Relaxed structures: amorphous Ga37Sn33Si30 oxide

A learned potential made each cell by melting and quenching, and DFT then relaxed it at 0 K.

A cell of the glass, with its volume free (Ga14O67Si11Sn12), relaxed in r2SCAN+rVV10:
104
Lattice="11.1297 0 0 0 11.1297 0 0 0 11.1297" pbc="T T T"
Sn 7.947 6.183 0.045
O 4.971 9.733 0.071
Si 3.321 4.23 0.203
O 10.716 3.19 0.328
Sn 8.67 9.762 0.26
O 9.962 0.148 0.427
Sn 3.975 0.708 0.416
O 5.753 1.518 0.473
O 7.511 8.149 0.517
O 3.043 2.668 0.617
O 10.695 8.635 0.56
O 3.687 7.554 0.752
Ga 5.583 8.163 1.039
O 8.308 4.488 1.098
O 6.202 6.209 1.266
Si 9.619 3.575 1.438
O 7.415 10.693 1.534
O 3.36 5.088 1.587
O 2.972 10.652 1.635
O 1.332 6.809 1.685
Ga 6.954 1.564 1.796
O 8.884 2.067 1.821
Si 10.011 0.788 1.901
Si 2.932 6.632 1.902
Si 0.085 7.83 1.869
O 9.854 7.017 2.3
O 0.256 1.594 2.361
O 6.293 3.2 2.603
Ga 6.544 5.032 2.645
O 5.505 8.833 2.769
O 10.199 4.116 2.869
O 0.435 8.818 3.098
O 9.665 10.897 3.066
O 4.343 1.312 3.215
Ga 6.806 10.119 3.228
Ga 3.033 0.055 3.313
O 3.439 7.013 3.357
O 7.089 0.879 3.604
Sn 9.697 5.799 3.817
Si 0.663 2 3.887
O 7.741 5.735 3.896
O 1.474 3.408 4.034
Sn 5.018 2.886 4.16
Sn 9.99 9.276 4.179
O 5.411 4.885 4.297
O 1.667 0.82 4.394
O 8.006 9.226 4.362
Sn 4.359 8.342 4.478
O 2.936 9.801 4.579
O 10.547 1.909 4.948
O 5.599 10.102 4.913
Si 7.453 1.467 5.078
O 7.975 2.993 5.078
O 9.928 7.434 5.086
Si 2.253 3.742 5.443
O 6.051 7.572 5.384
O 3.637 2.963 5.531
Ga 6.559 5.789 5.523
O 10.333 5.01 5.593
O 11 10.161 5.613
O 5.933 1.684 5.731
Ga 9.602 3.367 5.728
O 2.508 5.314 5.7
Ga 1.787 10.657 5.832
O 8.345 0.416 5.874
Ga 6.954 9.084 5.978
Ga 4.975 0.15 6.236
O 3.49 7.684 6.195
O 1.332 3.115 6.597
Sn 10.192 0.559 6.693
Si 3.476 6.168 6.684
O 3.277 0.277 6.824
O 7.922 5.629 6.758
Sn 9.579 6.624 6.929
O 5.047 5.566 6.967
O 8.272 8.713 7.271
O 0.915 0.142 7.447
O 10.084 2.56 7.398
O 5.875 10.092 7.368
Si 0.402 3.222 7.902
O 10.931 7.359 8.06
O 0.119 4.732 8.329
O 3.016 5.926 8.251
O 9.248 11.117 8.276
Si 8.491 9.746 8.533
Sn 2.408 0.423 8.763
O 1.179 2.341 8.999
Sn 5.202 5.82 9.006
O 3.059 9.61 9.058
Ga 1.418 5.668 9.199
Sn 5.237 9.913 9.255
O 4.348 0.69 9.439
O 7.082 5.816 9.445
O 4.821 7.742 9.432
O 9.421 8.993 9.636
O 7.277 10.076 9.599
Ga 10.707 7.686 9.961
O 1.449 7.312 10.052
Ga 3.083 8.168 10.195
O 4.549 4.529 10.338
O 9.774 6.214 10.5
O 1.899 4.481 10.552
O 1.916 0.697 10.682
Ga 1.212 2.498 10.907

A cell of the glass, with its volume free (Ga14O65Si10Sn12), relaxed in r2SCAN+rVV10:
101
Lattice="10.5491 0 0 0 10.5491 0 0 0 10.5491" pbc="T T T"
Ga 4.708 5.365 0.045
O 0.651 0.108 0.096
O 5.39 1.501 0.131
Si 6.965 1.041 0.394
O 7.851 2.325 0.727
O 1.153 5.496 0.667
O 9.43 7.57 0.701
O 1.53 7.976 0.734
Ga 3.359 8.652 0.72
O 2.909 1.749 0.983
O 8.815 5.225 1.366
Si 6.14 7.769 1.439
Sn 9.375 3.25 1.454
O 4.536 3.917 1.46
O 5.827 6.151 1.564
O 7.063 10.52 1.596
Si 1.442 6.665 1.738
Ga 1.14 0.395 1.993
O 0.279 2.087 2.139
Si 3.522 2.803 2.076
O 4.79 8.476 2.066
O 2.565 9.6 2.261
O 2.881 6.567 2.527
O 7.358 8.037 2.48
Ga 5.823 4.609 2.622
Sn 9.03 6.872 2.572
O 10.194 9.928 2.675
O 2.359 3.647 2.835
O 7.338 3.769 3.03
O 0.414 6.798 2.957
O 4.323 1.812 3.081
Sn 8.114 10.086 3.193
O 9.842 3.971 3.417
Sn 3.41 8.384 3.692
O 1.898 1.054 3.792
O 8.554 1.319 3.942
Ga 0.846 2.863 3.92
Ga 2.981 5.183 3.896
Si 8.407 4.313 4.132
O 4.746 4.534 4.127
O 9.108 8.264 4.141
O 8.185 5.932 4.229
Si 3.474 1.097 4.295
Ga 0.126 9.218 4.348
O 4.174 10.144 4.564
O 1.464 4.662 4.833
O 1.783 8.722 4.842
O 7.072 9.623 4.829
O 3.37 6.717 4.988
O 6.217 1.88 5.113
Ga 7.633 7.72 5.195
Si 7.831 1.851 5.292
O 5.779 7.616 5.324
O 8.27 3.455 5.472
O 3.521 2.086 5.558
O 0.312 2.299 5.652
Sn 5.087 3.333 5.825
O 10.181 10.199 5.795
Ga 5.461 9.499 5.864
Si 0.409 0.894 6.431
O 6.156 5.018 6.434
Sn 1.371 5.364 6.631
O 8.174 1.153 6.69
O 3.648 4.555 6.75
Sn 4.607 6.576 6.656
O 0.307 7.38 6.655
O 3.955 8.612 6.808
O 1.872 0.222 6.885
O 8.192 7.348 6.89
Sn 1.962 8.65 6.898
O 9.934 5.193 7.155
O 6.212 9.955 7.514
O 2.584 6.636 7.702
O 5.312 2.571 7.757
Si 9.591 6.9 7.767
O 1.427 3.767 7.903
O 0.02 1.345 8.043
Ga 6.872 1.395 7.974
Sn 9.967 3.313 8.149
O 7.98 3.215 8.237
Ga 3.367 3.342 8.241
O 5.868 6.885 8.244
Sn 6.963 4.98 8.273
Sn 7.092 8.534 8.631
O 9.171 8.564 8.673
O 1.447 9.15 8.771
Ga 1.542 0.486 8.902
O 3.059 1.634 9.044
O 8.507 6.107 8.958
O 0.32 6.692 9.113
O 7.405 0.407 9.501
O 3.291 4.565 9.618
Ga 2.181 6.094 9.575
O 6.136 4.529 9.929
O 10.041 3.811 10.105
Sn 0.01 8.772 10.152
O 3.676 10.047 10.175
Si 3.882 1.06 10.381
Ga 9.765 5.728 10.378
O 3.674 6.968 10.394
O 6.435 8.256 10.499

A cell of the glass, with its volume free (Ga14O67Si11Sn12), relaxed in r2SCAN+rVV10:
104
Lattice="11.1771 0 0 0 11.1771 0 0 0 11.1771" pbc="T T T"
Si 3.964 1.097 0.133
O 1.906 7.616 0.055
Ga 0.758 0.766 0.296
O 9.823 4.403 0.398
O 10.425 7.613 0.535
Si 2.832 3.724 0.741
O 3.28 5.29 0.718
Sn 6.222 7.181 0.716
O 0.283 10.164 0.698
O 10.347 1.843 0.76
O 3.996 2.624 0.756
O 4.317 7.875 0.952
O 4.895 0.162 1.06
O 8.678 10.728 1.325
O 6.467 9.086 1.459
O 7.797 2.805 1.594
Ga 4.519 9.738 1.718
Ga 8.816 1.288 1.801
Ga 2.562 7.626 1.841
O 1.844 3.48 2.061
O 8.968 6.135 2.086
O 1.057 0.886 2.205
O 2.661 9.45 2.165
Si 7.739 9.8 2.231
Sn 9.052 4.094 2.369
O 1.15 6.5 2.388
Ga 10.572 7.27 2.403
O 6.259 6.252 2.467
Ga 1.003 10.272 2.584
O 8.464 8.557 3.015
Ga 0.387 2.295 3.091
O 11.083 8.899 3.198
O 11.005 4.213 3.338
O 7.149 10.861 3.308
O 9.612 2.063 3.4
Sn 1.925 4.983 3.401
O 3.353 7.418 3.649
O 3.824 4.695 3.671
O 4.788 9.927 3.682
Ga 4.795 6.187 3.75
Sn 7.869 6.689 3.84
O 8.483 4.781 4.284
O 10.187 6.86 4.294
O 1.7 10.455 4.367
Si 6.004 10.815 4.437
O 5.542 1.142 4.672
Sn 3.208 9.2 4.735
O 9.699 10.826 4.75
O 0.601 1.86 4.877
O 6.101 6.69 4.911
Sn 9.871 8.913 4.906
Sn 10.416 5.048 5.165
O 1.321 5.168 5.297
Sn 9.924 1.447 5.53
O 8.202 7.876 5.519
O 3.119 1.72 5.552
Ga 1.747 0.554 5.822
Si 4.678 1.871 5.84
O 6.365 10.008 5.763
O 5.248 3.398 5.939
O 4.228 8.138 6.177
O 9.968 3.493 6.327
Sn 6.309 8.121 6.357
O 2.661 10.098 6.582
O 8.312 1.424 6.671
O 10.696 8.632 6.691
Ga 2.29 5.307 6.948
O 0.223 0.64 7.047
O 10.447 5.932 7.04
O 4.07 5.441 7.111
O 5.017 1.117 7.241
Si 5.298 4.387 7.236
O 1.617 7.18 7.206
O 6.618 5.297 7.408
Si 11.162 7.349 7.522
Ga 3.005 8.582 7.572
O 1.788 3.668 7.719
Ga 9.645 4.312 7.981
O 6.727 8.023 8.221
Si 8.396 1.309 8.277
O 5.273 3.374 8.546
Si 11.046 0.2 8.588
O 9.407 0.092 8.685
Si 5.452 1.75 8.655
O 9.068 2.701 8.916
Ga 6.918 6.353 8.925
O 6.963 1.229 8.968
O 0.624 10 8.995
O 8.629 5.449 9.051
Si 1.508 4.142 9.226
O 2.209 5.602 9.232
O 10.838 7.395 9.157
O 3.573 8.313 9.214
O 11.037 4.282 9.34
O 0.243 1.374 9.684
O 4.566 1.186 9.827
O 5.456 6.204 10.257
Sn 3.471 6.683 10.31
Ga 10.216 2.873 10.42
Sn 0.468 8.758 10.526
O 1.884 3.38 10.61
Sn 9.551 6.174 10.664
O 7.789 7.125 10.716
O 2.507 0.492 11.129

A cell of the glass, with its volume free (Ga14O67Si11Sn12), relaxed in r2SCAN+rVV10:
104
Lattice="10.7892 0 0 0 10.7892 0 0 0 10.7892" pbc="T T T"
Si 8.537 3.321 0.082
Ga 4.089 3.936 0.12
O 1.019 1.858 0.229
O 4.518 2.043 0.188
O 8.81 1.773 0.325
O 9.856 4.23 0.423
Sn 6.731 7.15 0.528
O 1.303 8.792 0.612
Sn 1.09 3.939 0.763
O 4.785 5.532 0.852
Si 4.346 0.665 1.036
O 7.348 3.771 1.094
Ga 10.089 6.31 1.063
Si 3.817 6.827 1.141
O 9.739 10.119 1.051
Sn 10.33 1.162 1.377
O 5.054 7.948 1.377
O 8.262 6.118 1.49
O 5.746 0.119 1.632
Si 0.173 9.23 1.605
O 2.839 3.834 1.682
O 3.212 0.904 2.141
O 7.368 8.431 2.123
Si 7.76 4.744 2.319
O 0.293 5.427 2.344
O 2.858 6.853 2.398
O 10.268 7.946 2.423
O 0.283 2.754 2.457
Ga 5.767 9.326 2.466
O 0.758 10.326 2.726
Ga 3.281 2.552 2.969
O 6.479 5.262 3.084
O 5 3.065 3.195
O 8.892 4.125 3.268
Ga 8.547 8.137 3.484
O 9.339 1.542 3.621
Sn 1.318 6.535 3.622
Si 10.005 3.046 3.687
Si 5.603 4.278 4.06
O 5.063 9.355 4.129
O 1.812 8.426 4.225
O 2.078 4.878 4.257
Si 1.254 9.997 4.257
O 2.364 2.392 4.624
O 8.408 6.752 4.591
O 8.079 9.586 4.607
O 2.644 10.662 4.71
O 4.593 5.258 4.774
Ga 8.955 0.412 5.017
O 10.765 3.454 5.074
O 6.744 3.619 5.068
Si 1.611 3.723 5.243
O 10.737 10.295 5.171
O 6.942 0.965 5.299
O 0.253 6.583 5.513
Sn 3.577 8.787 5.582
Sn 6.325 9.828 5.726
Si 6.308 2.339 5.943
O 4.702 2.404 5.959
Sn 3.194 1.179 6.249
O 5.482 8.002 6.152
Ga 3.742 5.237 6.344
O 2.95 6.954 6.326
Sn 9.147 6.606 6.391
O 4.47 10.414 6.476
O 2.297 4.055 6.687
O 9.274 0.878 6.773
Ga 1.192 7.552 6.845
O 1.888 9.275 6.771
O 1.337 1.304 7.018
O 8.355 4.831 7.066
O 10.156 8.382 7.296
O 5.313 5.437 7.404
Sn 0.137 10.413 7.401
O 6.817 2.423 7.511
O 7.82 7.496 7.642
O 6.971 9.972 7.612
Sn 5.822 7.276 7.989
Ga 9.659 4.041 8.133
Ga 7.959 0.704 8.158
O 10.543 5.734 8.156
O 3.578 1.55 8.317
Ga 6.69 4.47 8.392
O 10.658 2.713 8.711
O 1.415 7.595 8.75
O 4.565 8.681 8.726
Ga 8.716 8.63 8.893
O 9.369 10.369 8.911
Sn 1.691 1.958 9.041
Ga 5.179 2.003 9.135
O 1.439 10.549 9.127
O 8.174 3.723 9.347
O 5.314 3.777 9.433
Si 0.275 6.65 9.4
O 6.524 0.792 9.507
Ga 5.75 9.91 9.488
O 6.597 6.176 9.572
Sn 2.599 9.002 9.831
O 2.396 3.741 9.906
O 9.742 7.405 10.097
O 7.118 8.728 10.075
O 3.259 7.253 10.496
O 4.051 10.311 10.614
O 0.83 5.897 10.713
